Relaxed point defects in YCuS2 (Pnma)

Each is one defect in a periodic cell, named by the atoms that it adds and removes. Nearby atoms may have rearranged, and its site needn't be the most stable one. Unless it was free, the lattice is the bulk crystal's, which may come from another functional.

One S vacancy (Cu16S31Y16, charge +2), relaxed in r2SCAN+rVV10:
63
Lattice="0 7.8577 -6.2284 0 -7.8577 -6.2284 -13.379 0 0" pbc="T T T"
S -12.936 -0.965 -10.953
S -6.143 -0.968 -10.868
S -9.43 0.984 -10.848
Cu -13.339 0.984 -9.931
Y -4.905 -2.955 -9.326
Y -8.504 -0.995 -9.338
Y -8.503 2.964 -9.338
Y -5.124 0.984 -9.234
Cu -12.761 -1.047 -8.56
Cu -12.76 3.014 -8.562
S -3.966 -0.943 -7.869
S -3.966 2.912 -7.869
S -10.68 -4.889 -7.768
S -4.005 -4.941 -7.752
S -7.217 -2.938 -7.794
S -0.519 -2.916 -7.81
S -0.572 0.983 -7.761
S -7.217 4.905 -7.794
S -0.519 4.882 -7.81
S -10.667 -0.974 -7.734
S -7.278 0.984 -7.743
S -10.667 2.942 -7.733
Cu -6.163 -4.91 -6.981
Cu -6.087 -0.99 -6.97
Cu -6.087 2.96 -6.97
Cu -6.163 6.879 -6.981
Y -1.728 -4.745 -6.431
Y -1.726 6.711 -6.431
Y -11.55 -6.875 -6.274
Y -11.547 -2.938 -6.205
Y -1.843 -0.97 -6.209
Y -11.583 0.983 -6.194
Y -1.843 2.935 -6.209
Y -11.547 4.906 -6.204
Cu -7.25 -2.954 -5.456
Cu -7.25 4.922 -5.456
Cu -7.3 -6.875 -5.448
Cu -7.266 0.983 -5.411
S -12.937 -4.926 -4.726
S -2.739 -3.015 -4.736
S -12.882 -0.984 -4.702
S -2.733 0.983 -4.678
S -12.882 2.951 -4.702
S -2.738 4.981 -4.736
S -6.143 -4.922 -4.64
S -9.388 -2.942 -4.645
S -6.148 -0.983 -4.647
S -9.41 0.984 -4.621
S -6.147 2.951 -4.647
S -9.388 4.911 -4.645
Cu -0.601 -2.933 -3.93
Cu -0.595 0.983 -3.873
Cu -0.601 4.898 -3.93
Y -4.905 -2.934 -3.098
Y -8.479 -0.98 -3.101
Y -4.93 0.984 -3.109
Y -8.479 2.948 -3.101
Cu -12.783 -0.97 -2.399
Cu -12.783 2.939 -2.399
S -7.24 0.984 -1.556
S -10.68 -1.003 -1.539
S -4.006 -0.949 -1.523
S -0.566 0.983 -1.515

One S vacancy (Cu16S31Y16, charge -2), loosely relaxed in r2SCAN+rVV10:
63
Lattice="0 7.8577 -6.2284 0 -7.8577 -6.2284 -13.379 0 0" pbc="T T T"
S -12.781 -1.059 -10.891
S -6.124 -0.982 -10.91
S -9.366 0.982 -10.926
S -2.404 0.982 -10.602
Y -4.877 -2.97 -9.354
Y -8.495 -0.987 -9.37
Y -4.796 0.983 -9.414
Y -8.496 2.951 -9.369
Cu -12.935 -1.065 -8.496
Cu -12.935 3.033 -8.492
Cu -0.82 0.984 -8.414
S -7.226 -2.981 -7.857
S -7.19 0.983 -7.866
S -7.224 4.946 -7.857
S -3.935 -4.942 -7.808
S -0.545 -3.119 -7.78
S -10.668 -1.022 -7.842
S -4.004 -0.994 -7.825
S -10.668 2.987 -7.842
S -4.003 2.96 -7.822
S -0.546 5.086 -7.781
S -10.65 -4.955 -7.749
Cu -6.09 -4.926 -7.033
Cu -6.146 -1.002 -7.027
Cu -6.147 2.966 -7.03
Y -11.892 0.984 -6.572
Y -1.711 -1.019 -6.351
Y -11.615 -2.937 -6.275
Y -1.711 2.985 -6.349
Y -11.615 4.9 -6.276
Y -11.658 -6.872 -6.163
Y -1.745 -4.943 -6.11
Y -1.747 6.908 -6.111
Cu -7.238 -6.878 -5.524
Cu -7.238 -2.951 -5.506
Cu -7.347 0.98 -5.525
Cu -7.237 4.912 -5.506
S -9.505 0.984 -4.769
S -2.705 0.982 -4.846
S -6.124 -4.911 -4.682
S -12.784 -4.834 -4.664
S -9.381 -2.952 -4.71
S -2.703 -2.906 -4.718
S -6.163 -0.968 -4.68
S -12.826 -0.947 -4.726
S -12.826 2.913 -4.724
S -6.164 2.932 -4.681
S -9.38 4.914 -4.709
S -2.703 4.872 -4.717
Cu -0.598 0.985 -3.959
Cu -0.546 -2.918 -3.903
Cu -0.546 4.882 -3.904
Y -8.547 -0.941 -3.203
Y -4.833 0.984 -3.174
Y -8.546 2.905 -3.204
Y -4.876 -2.925 -3.126
Cu -12.772 -0.886 -2.382
Cu -12.772 2.853 -2.381
S -7.199 0.983 -1.651
S -3.938 -0.952 -1.584
S -10.652 -0.934 -1.516
S -0.572 0.983 -1.531
Cu -6.091 -0.967 -0.807

One S vacancy (Cu16S31Y16, charge +1, atomic moments summing to 0.4 μB), relaxed in r2SCAN+rVV10:
63
Lattice="0 7.8577 -6.2284 0 -7.8577 -6.2284 -13.379 0 0" pbc="T T T"
S -12.879 -0.977 -10.917
S -6.138 -0.973 -10.874
S -9.413 0.983 -10.857
Cu -0.591 -2.952 -10.112
Cu -0.427 0.984 -10.124
Y -4.892 -2.961 -9.326
Y -8.492 -0.988 -9.339
Y -4.994 0.983 -9.303
Y -8.492 2.954 -9.339
Cu -12.804 -0.994 -8.57
Cu -12.803 2.964 -8.572
S -3.956 -0.958 -7.858
S -3.956 2.925 -7.858
S -10.668 -4.906 -7.757
S -3.983 -4.934 -7.759
S -0.536 -2.96 -7.765
S -7.215 -2.942 -7.801
S -10.677 -0.98 -7.758
S -7.213 0.983 -7.793
S -0.587 0.984 -7.805
S -10.677 2.948 -7.757
S -7.215 4.908 -7.801
S -0.536 4.929 -7.765
Cu -6.143 -4.913 -6.99
Cu -6.08 -0.986 -6.987
Cu -6.08 2.952 -6.987
Cu -6.142 6.879 -6.99
Y -1.756 -4.881 -6.273
Y -1.756 6.849 -6.272
Y -11.572 -6.874 -6.236
Y -11.575 -2.944 -6.223
Y -1.811 -0.993 -6.215
Y -11.598 0.984 -6.23
Y -1.811 2.961 -6.215
Y -11.576 4.913 -6.223
Cu -7.285 -6.874 -5.457
Cu -7.247 -2.949 -5.459
Cu -7.248 4.916 -5.459
Cu -7.258 0.984 -5.447
S -12.879 -4.913 -4.689
S -2.727 -2.992 -4.707
S -9.387 -2.946 -4.65
S -12.861 -0.982 -4.695
S -6.143 -0.979 -4.652
S -9.405 0.983 -4.654
S -2.721 0.984 -4.699
S -6.143 2.946 -4.652
S -12.861 2.95 -4.695
S -9.387 4.912 -4.65
S -2.727 4.96 -4.707
S -6.137 -4.918 -4.645
Cu -0.59 -2.937 -3.884
Cu -0.585 0.985 -3.883
Y -4.893 -2.929 -3.098
Y -8.484 -0.974 -3.115
Y -4.904 0.983 -3.105
Y -8.484 2.941 -3.115
Cu -12.796 -0.969 -2.359
Cu -12.796 2.938 -2.358
S -7.231 0.983 -1.569
S -10.667 -0.983 -1.529
S -3.982 -0.957 -1.531
S -0.541 0.984 -1.54

One S vacancy (Cu16S31Y16, charge -1, atomic moments summing to 0.6 μB), loosely relaxed in r2SCAN+rVV10:
63
Lattice="0 7.8577 -6.2284 0 -7.8577 -6.2284 -13.379 0 0" pbc="T T T"
S -12.795 -1.047 -10.909
S -6.126 -0.982 -10.907
S -9.372 0.982 -10.923
S -2.399 0.984 -10.601
Y -4.882 -2.972 -9.354
Y -8.487 -0.979 -9.372
Y -4.805 0.983 -9.407
Y -8.487 2.943 -9.372
Cu -12.865 -1.065 -8.559
Cu -12.864 3.035 -8.56
Cu -0.855 0.985 -8.531
S -7.19 0.982 -7.859
S -10.667 -4.949 -7.763
S -3.939 -4.937 -7.807
S -0.544 -3.055 -7.779
S -7.227 -2.972 -7.848
S -10.678 -0.997 -7.829
S -4 -0.995 -7.828
S -10.678 2.963 -7.83
S -3.999 2.959 -7.826
S -7.227 4.937 -7.847
S -0.545 5.022 -7.779
Cu -6.094 -4.922 -7.029
Cu -6.141 -0.999 -7.023
Cu -6.141 2.962 -7.025
Y -11.788 0.984 -6.461
Y -11.595 -2.943 -6.268
Y -1.74 -1.001 -6.334
Y -1.74 2.967 -6.332
Y -11.595 4.907 -6.267
Y -11.638 -6.874 -6.181
Y -1.76 -4.943 -6.131
Y -1.76 6.91 -6.13
Cu -7.241 -6.878 -5.517
Cu -7.24 -2.953 -5.499
Cu -7.332 0.98 -5.518
Cu -7.24 4.914 -5.499
S -9.493 0.983 -4.758
S -2.711 0.982 -4.828
S -6.126 -4.912 -4.68
S -12.796 -4.845 -4.681
S -9.381 -2.954 -4.694
S -2.703 -2.906 -4.73
S -12.841 -0.952 -4.731
S -6.168 -0.969 -4.678
S -12.842 2.918 -4.731
S -6.168 2.934 -4.678
S -9.381 4.917 -4.693
S -2.702 4.872 -4.73
Cu -0.559 -2.918 -3.906
Cu -0.6 0.983 -3.946
Cu -0.559 4.884 -3.908
Y -8.535 -0.951 -3.182
Y -4.85 0.983 -3.161
Y -8.534 2.915 -3.182
Y -4.882 -2.922 -3.125
Cu -12.796 -0.917 -2.381
Cu -12.795 2.882 -2.381
S -3.94 -0.956 -1.58
S -7.205 0.982 -1.639
S -10.668 -0.943 -1.532
S -0.572 0.983 -1.536
Cu -6.094 -0.971 -0.802

One S vacancy (Cu16S31Y16, charge -3, atomic moments summing to 0.6 μB), relaxed in r2SCAN+rVV10:
63
Lattice="0 7.8577 -6.2284 0 -7.8577 -6.2284 -13.379 0 0" pbc="T T T"
S -12.784 -1.07 -10.919
S -6.121 -0.981 -10.903
S -9.368 0.983 -10.91
S -2.432 0.983 -10.63
Y -4.857 -2.971 -9.363
Y -8.491 -0.992 -9.365
Y -4.782 0.982 -9.393
Y -8.491 2.957 -9.365
Cu -12.911 -1.052 -8.532
Cu -12.911 3.018 -8.532
Cu -0.781 0.983 -8.392
S -7.219 -2.983 -7.862
S -7.188 0.983 -7.866
S -7.219 4.948 -7.862
S -3.955 -4.935 -7.796
S -0.544 -3.114 -7.789
S -10.634 -1.021 -7.846
S -4.008 -1.006 -7.819
S -10.634 2.987 -7.846
S -4.008 2.972 -7.82
S -0.544 5.08 -7.789
S -10.647 -4.962 -7.741
Cu -6.105 -4.929 -7.027
Cu -6.148 -1.003 -7.022
Cu -6.149 2.968 -7.024
Y -11.952 0.983 -6.617
Y -1.678 -0.948 -6.368
Y -1.678 2.914 -6.368
Y -11.624 -2.912 -6.293
Y -11.624 4.879 -6.293
Y -11.667 -6.875 -6.159
Y -1.754 -4.901 -6.11
Y -1.754 6.866 -6.109
Cu -7.244 -6.877 -5.515
Cu -7.236 -2.953 -5.51
Cu -7.361 0.981 -5.524
Cu -7.236 4.915 -5.509
S -2.738 0.983 -4.779
S -6.121 -4.912 -4.674
S -12.784 -4.823 -4.69
S -9.378 -2.956 -4.712
S -2.71 -2.871 -4.712
S -12.809 -0.953 -4.718
S -6.174 -0.967 -4.673
S -9.503 0.983 -4.745
S -12.809 2.919 -4.718
S -6.173 2.933 -4.673
S -2.71 4.837 -4.712
S -9.378 4.921 -4.712
Cu -0.547 -2.911 -3.911
Cu -0.606 0.983 -3.948
Cu -0.546 4.875 -3.912
Y -8.556 -0.945 -3.207
Y -4.839 0.982 -3.154
Y -8.555 2.91 -3.207
Y -4.857 -2.921 -3.134
Cu -12.769 -0.888 -2.377
Cu -12.77 2.853 -2.377
S -3.955 -0.958 -1.567
S -7.226 0.982 -1.641
S -10.645 -0.93 -1.513
S -0.578 0.983 -1.521
Cu -6.106 -0.965 -0.8

One Y vacancy (Cu16S32Y15, charge -3), relaxed in r2SCAN+rVV10:
63
Lattice="0 7.8577 -6.2284 0 -7.8577 -6.2284 -13.379 0 0" pbc="T T T"
Cu -7.301 0.974 -11.673
S -12.854 -1.003 -10.888
S -6.147 -0.987 -10.875
S -9.421 0.981 -10.878
S -2.706 0.982 -10.912
Cu -0.584 -2.914 -10.131
Cu -0.53 0.984 -10.136
Y -8.544 -0.935 -9.396
Y -4.893 0.982 -9.355
Y -8.544 2.897 -9.397
Y -4.896 -2.96 -9.348
Cu -12.769 -0.983 -8.579
Cu -12.77 2.946 -8.577
S -10.693 -4.966 -7.772
S -3.961 -4.903 -7.809
S -0.54 -2.96 -7.769
S -7.211 -2.935 -7.816
S -3.966 -0.983 -7.827
S -7.21 0.982 -7.806
S -0.535 0.983 -7.768
S -3.966 2.947 -7.827
S -7.211 4.898 -7.816
S -0.54 4.927 -7.769
S -10.651 -0.997 -7.706
S -10.652 2.963 -7.705
Cu -6.099 -4.907 -6.993
Cu -6.095 -0.98 -6.983
Cu -6.094 2.942 -6.982
Cu -6.1 6.869 -6.994
Y -11.57 -3.099 -6.254
Y -11.57 5.066 -6.255
Y -1.686 -4.956 -6.226
Y -1.752 -1.003 -6.23
Y -11.608 0.983 -6.208
Y -1.753 2.97 -6.23
Y -1.686 6.922 -6.226
Cu -7.239 -2.946 -5.47
Cu -7.246 0.982 -5.454
Cu -7.24 4.908 -5.47
S -2.768 0.983 -4.775
S -12.855 -4.888 -4.658
S -2.743 -2.957 -4.733
S -9.378 -2.933 -4.664
S -12.859 -0.988 -4.702
S -9.387 0.983 -4.653
S -12.859 2.955 -4.702
S -9.378 4.896 -4.663
S -2.743 4.923 -4.732
S -6.146 -4.908 -4.647
S -6.167 -0.977 -4.631
S -6.167 2.94 -4.63
Cu -0.584 -2.974 -3.902
Cu -0.645 0.989 -3.889
Y -4.896 -2.934 -3.12
Y -4.888 0.981 -3.098
Y -8.593 -0.99 -3.032
Y -8.593 2.953 -3.032
Cu -12.821 -0.927 -2.339
Cu -12.82 2.897 -2.338
S -3.961 -0.991 -1.58
S -7.201 0.982 -1.573
S -0.619 0.984 -1.588
S -10.692 -0.926 -1.545

One Y vacancy (Cu16S32Y15, charge -2, atomic moments summing to 0.9 μB), loosely relaxed in r2SCAN+rVV10:
63
Lattice="0 7.8577 -6.2284 0 -7.8577 -6.2284 -13.379 0 0" pbc="T T T"
Cu -7.306 0.978 -11.668
S -12.862 -0.997 -10.893
S -6.148 -0.987 -10.88
S -9.428 0.981 -10.883
S -2.703 0.983 -10.909
Cu -0.587 -2.907 -10.128
Cu -0.53 0.984 -10.13
Y -8.538 -0.933 -9.401
Y -4.901 0.981 -9.356
Y -8.538 2.896 -9.402
Y -4.905 -2.959 -9.343
Cu -12.769 -0.986 -8.588
Cu -12.77 2.95 -8.586
S -10.693 -4.992 -7.767
S -3.959 -4.907 -7.814
S -0.529 -2.97 -7.773
S -7.216 -2.934 -7.811
S -3.97 -0.982 -7.824
S -7.216 0.982 -7.803
S -0.529 0.983 -7.766
S -3.97 2.946 -7.826
S -7.216 4.898 -7.811
S -0.529 4.936 -7.773
S -10.657 -1.001 -7.719
S -10.657 2.966 -7.719
Cu -6.098 -4.906 -6.994
Cu -6.099 -0.978 -6.983
Cu -6.1 2.941 -6.983
Cu -6.098 6.869 -6.995
Y -11.547 -3.099 -6.252
Y -11.546 5.065 -6.252
Y -1.719 -4.936 -6.21
Y -1.769 -1.004 -6.245
Y -11.582 0.983 -6.216
Y -1.769 2.971 -6.244
Y -1.719 6.902 -6.21
Cu -7.239 -2.943 -5.466
Cu -7.254 0.982 -5.453
Cu -7.239 4.906 -5.466
S -2.76 0.983 -4.768
S -12.863 -4.894 -4.664
S -6.148 -4.907 -4.652
S -9.377 -2.929 -4.66
S -2.743 -2.945 -4.724
S -12.859 -0.992 -4.693
S -12.86 2.958 -4.692
S -9.377 4.893 -4.66
S -2.742 4.911 -4.724
S -6.167 -0.974 -4.634
S -9.389 0.982 -4.642
S -6.167 2.938 -4.633
Cu -0.587 -2.983 -3.9
Cu -0.653 0.987 -3.885
Y -4.906 -2.934 -3.115
Y -4.896 0.981 -3.097
Y -8.574 -0.991 -3.037
Y -8.575 2.954 -3.036
Cu -12.797 -0.888 -2.343
Cu -12.797 2.857 -2.342
S -3.958 -0.988 -1.584
S -7.204 0.982 -1.569
S -0.599 0.983 -1.599
S -10.692 -0.899 -1.54

One Cu vacancy (Cu15S32Y16, charge -1), loosely relaxed in r2SCAN+rVV10:
63
Lattice="0 7.8577 -6.2284 0 -7.8577 -6.2284 -13.379 0 0" pbc="T T T"
S -2.748 0.983 -10.968
S -12.842 -1.023 -10.926
S -6.166 -0.989 -10.881
S -9.393 0.983 -10.872
Cu -0.572 -2.948 -10.107
Y -4.883 -2.947 -9.352
Y -4.85 0.985 -9.374
Y -8.49 -0.978 -9.335
Y -8.489 2.944 -9.336
Cu -12.817 -0.94 -8.606
Cu -12.816 2.904 -8.603
S -3.961 -4.901 -7.823
S -0.528 -2.954 -7.767
S -7.219 -2.949 -7.806
S -10.669 -0.989 -7.764
S -3.982 -0.987 -7.814
S -7.216 0.983 -7.809
S -0.53 0.983 -7.814
S -10.667 2.954 -7.766
S -3.98 2.953 -7.811
S -7.219 4.914 -7.806
S -0.529 4.919 -7.768
S -10.663 -4.941 -7.729
Cu -6.095 -4.909 -6.998
Cu -6.116 -0.982 -6.993
Cu -6.115 2.947 -6.992
Cu -6.094 6.873 -6.998
Y -1.755 -0.956 -6.272
Y -11.621 0.984 -6.264
Y -1.753 2.922 -6.271
Y -11.645 -6.871 -6.153
Y -1.788 -4.915 -6.174
Y -11.599 -2.955 -6.221
Y -11.6 4.915 -6.221
Y -1.789 6.88 -6.174
Cu -7.257 -6.874 -5.463
Cu -7.269 -2.939 -5.461
Cu -7.283 0.983 -5.463
Cu -7.27 4.906 -5.461
S -12.845 -4.868 -4.697
S -6.166 -4.903 -4.654
S -2.716 -2.898 -4.713
S -12.837 -0.971 -4.683
S -2.713 0.984 -4.718
S -12.837 2.936 -4.683
S -2.712 4.864 -4.71
S -9.401 -2.941 -4.634
S -6.166 -0.976 -4.646
S -9.419 0.984 -4.641
S -6.167 2.942 -4.645
S -9.402 4.906 -4.633
Cu -0.577 -2.945 -3.885
Cu -0.587 0.983 -3.866
Y -4.884 -2.948 -3.124
Y -8.501 -0.975 -3.102
Y -4.877 0.985 -3.114
Y -8.5 2.941 -3.102
Cu -12.798 -0.978 -2.338
Cu -12.796 2.943 -2.339
S -3.962 -0.99 -1.598
S -7.21 0.983 -1.577
S -10.666 -0.95 -1.496
S -0.545 0.983 -1.524

One interstitial S atom (Cu16S33Y16, charge -2), relaxed in r2SCAN+rVV10:
65
Lattice="0 7.8577 -6.2284 0 -7.8577 -6.2284 -13.379 0 0" pbc="T T T"
Cu -7.328 0.798 -11.578
S -12.799 -0.951 -10.967
S -6.092 -1.041 -10.852
S -2.693 0.981 -10.919
S -9.472 0.58 -10.713
Cu -0.613 -2.823 -10.16
Cu -0.543 0.976 -10.118
Y -8.685 2.945 -9.74
Y -4.839 -2.969 -9.345
Y -4.928 0.987 -9.342
Y -8.36 -1.103 -9.177
Cu -12.766 -1.006 -8.613
Cu -12.718 2.944 -8.576
S -11.281 -4.912 -8.336
S -3.835 -4.911 -7.846
S -0.573 -2.911 -7.785
S -3.927 -0.955 -7.836
S -7.229 1.027 -7.806
S -0.456 0.969 -7.784
S -10.585 2.944 -7.752
S -4.011 2.946 -7.823
S -7.228 4.866 -7.806
S -0.457 4.919 -7.784
S -7.04 -2.954 -7.688
S -10.637 -1.002 -7.746
Cu -5.923 -4.909 -6.968
Cu -6.041 -0.852 -6.962
Cu -6.039 6.742 -6.961
Cu -6.11 2.945 -6.896
Y -11.371 -6.711 -6.341
Y -11.371 -3.115 -6.34
Y -1.794 2.943 -6.343
S -9.352 -4.913 -6.22
Y -1.725 -4.914 -6.193
Y -1.743 -0.998 -6.246
Y -11.485 0.964 -6.184
Y -11.486 4.924 -6.183
Y -1.743 6.886 -6.245
Cu -7.279 1.016 -5.438
Cu -7.279 4.88 -5.438
Cu -7.314 -2.77 -5.339
S -12.935 2.944 -4.884
S -2.721 0.98 -4.779
S -2.721 4.907 -4.781
S -12.794 -4.914 -4.704
S -2.693 -2.95 -4.691
S -12.799 -1.019 -4.739
S -6.185 -4.909 -4.649
S -6.092 -0.924 -4.623
S -9.467 -2.546 -4.488
S -9.358 1.076 -4.503
S -6.188 2.947 -4.538
S -9.357 4.817 -4.501
Cu -0.543 -2.943 -3.89
Cu -0.612 0.852 -3.93
Y -4.926 -2.95 -3.112
Y -4.839 1.006 -3.117
Y -8.36 -0.861 -2.948
Y -8.689 2.945 -2.656
Cu -0.082 2.945 -2.624
Cu -12.765 -0.965 -2.385
S -3.926 -1.007 -1.608
S -0.572 0.941 -1.556
S -10.637 -0.967 -1.518
S -7.038 0.99 -1.459

One interstitial S atom (Cu16S33Y16, charge -1, atomic moments summing to 0.7 μB), loosely relaxed in r2SCAN+rVV10:
65
Lattice="0 7.8577 -6.2284 0 -7.8577 -6.2284 -13.379 0 0" pbc="T T T"
Cu -7.316 0.9 -11.581
S -12.796 -0.941 -10.952
S -6.108 -1.009 -10.853
S -2.689 0.979 -10.912
S -9.437 0.744 -10.67
Cu -0.612 -2.806 -10.137
Cu -0.538 0.987 -10.118
Y -8.541 2.942 -9.444
Y -4.844 -2.963 -9.334
Y -4.897 0.983 -9.338
Y -8.382 -1.072 -9.217
Cu -12.767 -0.985 -8.6
Cu -12.746 2.945 -8.577
S -11.236 -4.913 -8.342
S -3.876 -4.914 -7.823
S -0.566 -2.913 -7.773
S -3.918 -0.963 -7.83
S -7.199 1.004 -7.783
S -0.476 0.976 -7.777
S -3.992 2.943 -7.811
S -7.201 4.885 -7.783
S -0.478 4.916 -7.777
S -7.076 -2.938 -7.718
S -10.635 -0.999 -7.747
S -10.626 2.945 -7.715
Cu -5.992 -4.912 -6.975
Cu -6.033 -0.911 -6.963
Cu -6.033 6.802 -6.961
Cu -6.104 2.944 -6.921
S -9.466 -4.912 -6.534
Y -11.424 -6.759 -6.326
Y -11.424 -3.066 -6.327
Y -1.787 2.945 -6.311
Y -1.75 -4.913 -6.184
Y -1.748 -0.985 -6.229
Y -11.525 0.949 -6.197
Y -11.525 4.942 -6.197
Y -1.748 6.879 -6.229
Cu -7.322 -2.868 -5.356
Cu -7.245 0.992 -5.435
Cu -7.244 4.898 -5.433
S -2.714 0.994 -4.753
S -12.911 2.945 -4.829
S -2.713 4.898 -4.757
S -12.796 -4.913 -4.711
S -2.687 -2.946 -4.686
S -12.795 -1.025 -4.723
S -6.175 -4.913 -4.643
S -6.108 -0.96 -4.626
S -9.362 1.01 -4.577
S -6.183 2.944 -4.559
S -9.359 4.882 -4.569
S -9.439 -2.713 -4.438
Cu -0.538 -2.952 -3.891
Cu -0.612 0.841 -3.908
Y -4.896 -2.952 -3.11
Y -4.846 0.994 -3.106
Y -8.383 -0.887 -2.988
Y -8.588 2.938 -2.883
Cu -0.066 2.948 -2.607
Cu -12.768 -0.98 -2.371
S -3.918 -1.005 -1.6
S -10.636 -0.968 -1.517
S -0.565 0.947 -1.545
S -7.071 0.97 -1.488

One interstitial S atom (Cu16S33Y16, charge -3, atomic moments summing to 0.6 μB), relaxed in r2SCAN+rVV10:
65
Lattice="0 7.8577 -6.2284 0 -7.8577 -6.2284 -13.379 0 0" pbc="T T T"
Cu -7.325 0.789 -11.565
S -12.805 -0.958 -10.963
S -6.092 -1.053 -10.853
S -2.698 0.982 -10.913
S -9.461 0.574 -10.698
Cu -0.62 -2.83 -10.158
Cu -0.543 0.976 -10.121
Y -8.688 2.945 -9.745
Y -4.851 -2.965 -9.331
Y -4.946 0.972 -9.341
Y -8.381 -1.176 -9.166
Cu -12.777 -0.998 -8.61
Cu -12.744 2.944 -8.577
S -11.27 -4.912 -8.357
S -3.811 -4.911 -7.855
S -0.571 -2.907 -7.784
S -10.651 -0.986 -7.752
S -3.914 -0.946 -7.832
S -7.238 1.027 -7.819
S -0.476 0.97 -7.783
S -10.607 2.945 -7.764
S -4.012 2.946 -7.839
S -7.238 4.865 -7.819
S -0.476 4.919 -7.783
S -6.995 -2.955 -7.669
Cu -5.9 -4.91 -6.956
Cu -6.037 -0.838 -6.971
Cu -6.036 6.731 -6.971
Cu -6.106 2.944 -6.902
Y -11.345 -6.695 -6.351
Y -11.344 -3.13 -6.349
Y -1.807 2.944 -6.335
S -9.323 -4.913 -6.224
Y -1.717 -4.914 -6.191
Y -1.74 -1.002 -6.24
Y -11.487 0.966 -6.181
Y -11.487 4.924 -6.18
Y -1.739 6.892 -6.239
Cu -7.271 1.016 -5.452
Cu -7.271 4.877 -5.452
Cu -7.313 -2.764 -5.329
S -12.95 2.944 -4.885
S -2.729 0.977 -4.777
S -2.73 4.913 -4.778
S -12.79 -4.913 -4.705
S -2.697 -2.951 -4.686
S -12.805 -1.011 -4.735
S -6.177 -4.911 -4.643
S -6.092 -0.913 -4.624
S -9.455 -2.541 -4.472
S -9.361 1.087 -4.544
S -6.179 2.946 -4.543
S -9.361 4.805 -4.543
Cu -0.544 -2.942 -3.893
Cu -0.619 0.86 -3.927
Y -4.945 -2.937 -3.111
Y -4.851 1 -3.103
Y -8.381 -0.79 -2.936
Y -8.691 2.945 -2.634
Cu -0.075 2.946 -2.609
Cu -12.777 -0.972 -2.382
S -3.914 -1.018 -1.603
S -0.57 0.938 -1.556
S -10.651 -0.983 -1.523
S -6.993 0.99 -1.44

One interstitial Y atom (Cu16S32Y17, charge +3), loosely relaxed in r2SCAN+rVV10:
65
Lattice="0 7.8577 -6.2284 0 -7.8577 -6.2284 -13.379 0 0" pbc="T T T"
Cu -7.177 0.744 -11.6
S -12.87 -0.99 -10.903
S -2.719 0.979 -10.943
S -6.127 -1.043 -10.831
S -9.394 1.022 -10.844
Cu -0.595 0.986 -10.106
Y -4.834 -2.967 -9.371
Y -8.483 -1.011 -9.265
Y -4.831 0.954 -9.329
Y -8.496 2.946 -9.021
Cu -12.819 -0.988 -8.572
Cu -12.895 2.945 -8.586
S -10.706 -4.913 -7.857
S -3.822 -4.913 -7.916
S -7.233 -3.053 -7.776
S -0.56 -2.95 -7.786
S -10.68 -1.005 -7.751
S -3.996 -1.02 -7.81
S -7.178 0.948 -7.794
S -0.56 0.967 -7.782
S -10.765 2.946 -7.757
S -3.967 2.946 -7.844
S -7.179 4.943 -7.795
S -0.559 4.924 -7.783
Cu -6.067 2.945 -6.999
Cu -5.773 -4.923 -6.912
Cu -6.081 -0.965 -6.948
Cu -6.081 6.858 -6.948
Y -8.64 -4.912 -6.273
Y -11.738 -6.941 -6.217
Y -1.778 -4.91 -6.189
Y -11.742 -2.883 -6.219
Y -1.821 -0.983 -6.24
Y -11.655 0.97 -6.235
Y -1.791 2.947 -6.248
Y -11.656 4.92 -6.235
Y -1.823 6.869 -6.24
Cu -7.237 0.969 -5.471
Cu -7.237 4.92 -5.471
Cu -7.189 -2.703 -5.375
S -12.824 -4.913 -4.686
S -6.266 -4.91 -4.659
S -2.721 -2.946 -4.712
S -12.87 -0.977 -4.672
S -9.4 0.85 -4.727
S -2.707 0.983 -4.728
S -12.844 2.945 -4.682
S -6.146 2.946 -4.683
S -2.709 4.906 -4.726
S -9.401 5.036 -4.729
S -9.4 -2.987 -4.615
S -6.128 -0.926 -4.602
Cu -0.595 -2.952 -3.877
Cu -0.589 0.984 -3.894
Cu -0.59 4.909 -3.895
Y -8.545 2.945 -3.494
Y -4.832 -2.922 -3.1
Y -4.833 0.999 -3.143
Y -8.481 -0.957 -3.035
Cu -12.892 2.946 -2.356
Cu -12.819 -0.979 -2.343
S -3.997 -0.949 -1.582
S -0.561 0.983 -1.556
S -10.68 -0.961 -1.523
S -7.229 1.086 -1.548
